Relaxed point defects in SmNiGa4 (Cmcm)

Each is one defect in a periodic cell, named by the atoms that it adds and removes. Nearby atoms may have rearranged, and its site needn't be the most stable one. Unless it was free, the lattice is the bulk crystal's, which may come from another functional.

One interstitial H atom (Ga16HNi4Sm4), relaxed in r2SCAN with the lattice free:
25
Lattice="0.0013 0.049 -13.0944 -4.0931 0.0693 -19.6412 6.1466 7.6516 39.2534" pbc="T T T"
Ga -2.106 1.22 -17.999
Sm -2.078 1.795 -14.695
Ga -2.061 1.236 -11.455
Ga -0.035 0.053 -9.796
Sm -2.083 1.825 -8.164
Ga -0.042 0.046 -6.517
Ga -0.017 2.99 -6.192
Ga -0.016 3.057 -3.608
Ga -0.031 0.293 -3.324
Ni -0.038 4.352 -1.602
Ga -0.041 2.98 0.358
Ni 2.016 3.452 1.622
Ga -0.039 2.918 2.955
Ga 2.008 4.602 3.691
Ni -0.03 4.3 4.929
Ga 2.01 4.889 6.259
Ni 2.023 3.487 8.213
Ga 2.017 4.827 10.204
Ga 2.02 4.828 12.791
Sm 4.04 5.99 14.816
H 2.018 6.259 15.946
Ga 4.094 6.591 18.082
Sm 4.092 5.932 21.37
Ga 4.041 6.538 24.634
Ga 6.117 7.695 26.234
